Relaxed surfaces of Lu3InS6 (Cmc21)

Miller indices refer to the conventional cell with roughly a = 10.5 Å, b = 13.1 Å, c = 6.5 Å. A slab's termination, or an adsorbate's site, needn't be the most stable one. Unless it was free, the lattice is the bulk crystal's, which may come from another functional.

A (110) slab (4 In, 12 Lu and 24 S atoms), relaxed in r2SCAN+rVV10:
40
Lattice="6.462 0 0 0 8.3712 0 0 0 31.0399" pbc="T T F"
S 1.296 3.265 7.624
S 1.2 7.219 8.015
Lu 2.298 1.065 8.484
In 2.437 5.194 8.74
S 4.833 5.419 8.796
S 4.56 0.881 9.557
Lu 5.96 3.246 9.72
Lu 6.332 7.273 10.442
S 1.12 1.32 10.675
S 1.179 4.959 10.925
S 4.35 3.416 11.853
Lu 3.215 0.937 12.25
S 4.562 6.99 12.38
S 1.345 7.554 13.061
Lu 2.668 5.292 13.167
S 1.671 2.852 13.737
In 5.724 3.021 13.858
S 4.361 1.147 14.708
Lu 5.869 7.301 14.764
S 4.583 4.794 15.198
S 1.352 5.4 15.842
S 1.13 0.676 16.332
Lu 2.638 2.893 16.276
In 2.493 7.173 17.182
S 4.902 7.342 17.303
Lu 5.899 4.902 17.873
S 4.576 2.64 17.979
S 1.331 3.205 18.66
Lu 6.446 0.886 18.79
S 1.119 6.778 19.187
S 4.41 5.235 20.115
S 4.351 0.502 20.365
Lu 3.101 2.921 20.598
Lu 2.729 6.948 21.32
S 1.329 0.941 21.483
S 1.602 4.776 22.244
In 5.668 5 22.3
Lu 5.529 0.758 22.556
S 4.431 2.975 23.025
S 4.527 6.929 23.416

A (221) slab (6 In, 18 Lu and 36 S atoms), relaxed in r2SCAN+rVV10 with the first 22 atoms held:
60
Lattice="8.3712 0 0 1.8229 15.29 0 0 0 25.3359" pbc="T T F"
S 4.672 15.164 10.81
S 4.76 3.156 11.073
S 9.474 14.52 11.198
S 1.158 2.672 11.417
Lu 5.314 0.414 11.769
S 9.036 6.28 11.758
In 7.169 7.885 11.778
Lu 7.318 4.003 12.138
S 2.543 10.067 12.195
S 5.434 6.176 12.343
Lu 9.232 12.116 12.497
Lu 2.876 7.501 12.65
S 6.755 13.262 12.805
Lu 0.962 0.381 12.92
In 3.025 3.379 12.859
S 7.345 9.993 12.943
Lu 4.88 11.091 13.02
S 6.956 1.663 13.396
S 3.238 13.096 13.45
S 3.439 1.151 13.823
S 2.849 5.336 14.263
S 4.76 8.618 14.526
S 6.895 12.779 7.582
S 9.431 8.985 7.808
S 0.829 0.875 7.993
S 2.919 12.533 8.009
S 2.741 4.617 8.547
Lu 7.258 10.276 8.546
In 7.423 2.245 8.732
Lu 9.123 13.819 8.738
S 5.472 0.795 8.88
Lu 1.01 6.639 9.125
S 7.294 4.592 9.229
In 4.984 13.207 9.192
Lu 2.83 2.101 9.344
S 6.734 7.719 9.285
Lu 2.636 10.27 9.518
Lu 4.862 5.664 9.789
S 3.275 7.694 9.991
S 8.767 11.525 10.058
S 5.203 10.912 10.232
S 7.438 4.696 14.611
S 1.177 8.187 14.766
S 8.921 11.777 15.241
In 7.06 13.459 15.311
Lu 7.269 9.425 15.506
S 5.437 11.617 15.703
Lu 5.18 5.886 15.777
S 0.819 0.101 15.86
Lu 7.253 2.275 15.96
Lu 2.904 12.709 16.003
Lu 0.885 5.878 16.183
Lu 3.088 1.702 16.354
In 3.001 8.862 16.445
S 5.307 0.165 16.652
S 5.016 3.451 16.726
S 1.097 3.327 16.983
S 7.091 7.275 16.983
S 3.185 6.617 17.403
S 2.726 10.83 17.748

A (021) slab (6 In, 18 Lu and 36 S atoms), relaxed in r2SCAN+rVV10 with the first 26 atoms held:
60
Lattice="10.4706 0 0 -5.2353 9.1883 0 0 0 29.0459" pbc="T T F"
S -1.707 3.504 12.214
S 1.707 3.504 12.214
S 5.235 3.509 12.238
Lu 0 1.37 12.443
S -1.824 7.41 12.608
S 1.824 7.41 12.608
In 0 9.034 12.925
Lu 0 5.395 13.006
S 5.235 7.745 13.037
Lu 3.286 3.193 14.358
Lu 7.185 3.193 14.358
S 1.824 0.95 14.454
S 8.647 0.95 14.454
S 5.235 1.376 14.793
Lu -3.286 7.291 14.85
Lu 3.286 7.291 14.85
S -1.707 5.143 15.138
S 1.707 5.143 15.138
S 5.235 5.167 15.143
In 0 1.25 16.081
S -1.707 8.049 16.808
S 1.707 8.049 16.808
S 5.235 8.054 16.832
Lu 0 5.915 17.037
S 3.412 2.766 17.201
S 7.059 2.766 17.201
S -3.514 7.98 7.652
S 3.514 7.98 7.652
S 1.79 2.779 7.945
S 8.681 2.779 7.945
Lu 5.235 5.995 8.191
S 5.235 3.346 8.336
Lu 0 0.668 8.508
In 0 4.184 8.614
S 0 6.258 9.777
Lu -2.114 7.868 9.812
Lu 2.114 7.868 9.812
S 3.373 5.596 10.04
S 7.098 5.596 10.04
Lu 3.351 2.789 10.094
Lu 7.12 2.789 10.094
S 5.235 0.57 10.418
S 1.706 0.65 10.596
S 8.765 0.65 10.596
In 5.235 5.848 11.608
S 0 3.129 17.589
In 5.235 4.438 17.564
Lu 5.235 0.763 17.752
Lu -3.339 7.852 18.833
Lu 3.339 7.852 18.833
S -1.928 5.492 19.165
S 1.928 5.492 19.165
Lu 1.82 2.431 19.384
Lu 8.651 2.431 19.384
S 5.235 5.991 19.446
S 0 0.429 19.666
S 3.468 0.498 19.84
S 7.002 0.498 19.84
In 0 5.343 20.577
S 0 3.106 21.37

A (131) slab (6 In, 18 Lu and 36 S atoms), relaxed in r2SCAN+rVV10 with the first 24 atoms held:
60
Lattice="10.5752 0 0 -1.2349 12.242 0 0 0 25.3748" pbc="T T F"
S 6.815 1.552 10.76
S 1.9 11.551 10.806
S 1.118 6.738 10.927
S 7.992 4.651 11.034
S 6.979 10.732 11.537
Lu 5.456 3.594 11.889
S 3.643 8.698 11.935
S 2.808 3.988 12.04
In 9.293 10.127 12.124
Lu 1.895 1.529 12.195
S 9.798 1.713 12.223
S 8.784 7.794 12.726
Lu 6.131 8.488 12.875
S 5.333 5.948 13.049
In 9.155 3.93 13.081
Lu 2.634 6.43 13.101
Lu 7.386 0.454 13.16
S 4.576 1.159 13.191
Lu 2.591 10.631 13.466
S 0.047 11.531 13.571
S 7.084 3.118 14.22
S 0.189 5.362 14.174
S 5.066 10.547 14.341
S 1.366 8.46 14.448
S 3.575 0.392 7.414
S 2.957 7.036 8.075
S 9.473 0.311 8.243
S -0.358 4.802 8.527
S 7.254 7.68 8.707
Lu 0.265 12.128 8.745
In 5.186 6.479 8.778
S 4.682 10.171 8.821
Lu 7.229 10.322 9.022
In 5.088 0.213 9.336
S 4.813 4.174 9.29
Lu 2.117 4.785 9.538
S -0.572 9.581 9.59
S 1.395 2.215 9.692
Lu 9.325 2.577 9.708
Lu 2.298 8.929 9.794
Lu 9.279 6.68 10.104
S 1.686 2.338 14.894
S 6.791 7.7 15.359
S 8.567 0.276 15.512
Lu 5.927 5.213 15.557
Lu 9.53 7.503 15.606
In 3.958 1.562 15.661
S 3.285 5.522 15.704
Lu 0.628 0.116 16.148
S 1.997 11.542 16.15
Lu 0.771 4.379 16.502
Lu 6.459 9.975 16.453
S 8.461 5.072 16.648
Lu 8.047 2.543 16.706
In 2.671 7.863 16.656
S 9.095 9.882 16.703
S 5.439 2.926 17.09
S 0.624 6.805 17.575
S -0.145 2.194 17.725
S 4.434 9.08 17.761
